Relaxed surfaces of ThSnIr (P-62m)

Miller indices refer to the conventional cell with roughly a = 7.4 Å, c = 4.1 Å. A slab's termination, or an adsorbate's site, needn't be the most stable one. Unless it was free, the lattice is the bulk crystal's, which may come from another functional.

A (11-21) slab (12 Ir, 12 Sn and 12 Th atoms), relaxed in LDA with the first 18 atoms held:
36
Lattice="8.4765 0 0 -1.2864 8.3784 0 0 0 25.237" pbc="T T F"
Sn 1.151 1.341 10.564
Ir 2.952 3.44 10.558
Th 6.262 7.296 11.039
Sn 5.57 4.01 11.242
Sn 3.119 6.114 11.242
Th 4.294 0.93 11.691
Th 0.268 4.385 11.691
Ir 7.19 1.793 11.932
Ir 0.682 7.379 11.932
Sn 3.119 3.634 13.312
Ir 4.92 5.733 13.305
Th 1.039 1.211 13.787
Sn 6.373 0.029 13.989
Sn -0.938 6.304 13.989
Th 6.262 3.224 14.438
Th 2.236 6.678 14.438
Ir 3.936 1.294 14.679
Ir 0.682 4.087 14.679
Sn 6.332 7.379 7.684
Ir 0.819 0.954 8.084
Sn 3.588 1.743 8.316
Sn 1.178 3.811 8.316
Th 4.338 5.055 8.408
Th 6.821 2.086 8.931
Th 1.026 7.059 8.931
Ir 7.144 5.075 9.266
Ir 3.932 7.832 9.266
Ir 6.941 8.088 15.971
Sn 5.106 5.949 16.227
Th 2.988 3.482 16.488
Sn 2.225 0.255 16.962
Th 5.437 0.595 17.041
Sn -0.085 2.238 16.962
Th -0.237 5.464 17.041
Ir 5.94 3.465 17.069
Ir 2.524 6.397 17.069

A (10-10) slab (6 Ir, 6 Sn and 6 Th atoms), relaxed in LDA:
18
Lattice="4.0843 0 0 0 7.4277 0 0 0 27.3575" pbc="T T F"
Th 2.042 2.031 7.995
Ir 0 0.149 8.599
Sn 0 4.648 8.6
Th 2.042 6.73 10.414
Ir 2.042 3.707 10.456
Sn 0 1.916 10.579
Sn 0 4.65 12.036
Ir 0 7.412 12.623
Th 2.042 2.181 13.165
Th 2.042 5.895 14.192
Ir 0 3.698 14.735
Sn 0 0.936 15.321
Sn 0 5.63 16.779
Th 2.042 3.016 16.944
Ir 2.042 7.421 16.901
Sn 0 0.935 18.757
Ir 0 3.863 18.759
Th 2.042 5.745 19.363

A (20-21) slab (15 Ir, 15 Sn and 15 Th atoms), relaxed in LDA with the first 16 atoms held:
45
Lattice="7.4277 0 0 3.7138 10.3972 0 0 0 27.4338" pbc="T T F"
Sn 6.495 2.209 11.606
Th 4.365 4.813 11.6
Ir 7.428 4.813 11.6
Sn 6.495 7.417 11.595
Ir 3.714 1.882 12.021
Th 8.959 9.663 12.043
Sn 9.293 6.418 12.864
Ir 7.428 0.556 13.706
Th 1.531 3.172 13.684
Sn 2.781 0.228 14.121
Sn 6.495 5.418 14.133
Th 4.365 8.022 14.127
Ir 7.428 8.022 14.127
Ir 3.714 5.091 14.548
Th 5.245 2.474 14.57
Sn 9.293 9.626 15.391
Sn 1.713 0.001 7.808
Th 5.239 7.21 8.76
Sn 10.139 9.346 8.842
Sn 6.613 4.184 8.862
Ir 3.883 4.635 9.022
Th 4.375 1.67 9.132
Ir 7.341 1.435 9.249
Th 8.979 6.482 9.559
Ir 7.363 9.066 9.571
Sn 1.788 3.213 10.192
Th 5.208 10.352 11.148
Ir 3.689 7.755 11.151
Ir 7.424 3.784 16.3
Th 8.973 6.364 16.263
Th 0.636 0.856 16.623
Ir 3.762 0.854 16.628
Sn 2.771 3.37 16.551
Sn 6.489 8.674 16.583
Ir 3.727 8.282 17.118
Th 5.197 5.702 17.185
Sn 5.485 2.466 18.109
Ir 7.488 7.123 18.581
Th 8.995 9.56 18.702
Ir 3.405 4.204 18.915
Th 8.128 3.984 19.082
Ir 7.575 0.928 19.205
Sn 2.882 1.418 19.368
Sn 2.75 6.692 19.458
Th 5.278 8.797 19.452

A (11-20) slab (9 Ir, 9 Sn and 9 Th atoms), relaxed in LDA with the first 9 atoms held:
27
Lattice="4.0843 0 0 0 12.8651 0 0 0 25.8455" pbc="T T F"
Sn 0 1.615 11.524
Sn 0 11.25 11.524
Ir 2.042 0 12.456
Ir 0 4.288 12.456
Ir 0 8.577 12.456
Th 2.042 6.433 13.107
Th 2.042 2.652 13.988
Th 2.042 10.213 13.988
Sn 0 0 14.322
Sn 0 4.827 7.831
Sn 0 8.038 7.831
Ir 2.042 6.433 8.797
Ir 0 2.155 8.954
Ir 0 10.71 8.954
Th 2.042 0 9.185
Th 2.042 3.741 10.178
Th 2.042 9.124 10.178
Sn 0 6.433 10.587
Sn 0 4.835 15.221
Sn 0 8.03 15.221
Ir 2.042 6.433 16.086
Ir 0 2.17 16.318
Ir 0 10.695 16.318
Th 2.042 0 16.77
Th 2.042 3.794 17.57
Th 2.042 9.071 17.57
Sn 0 6.433 18.055
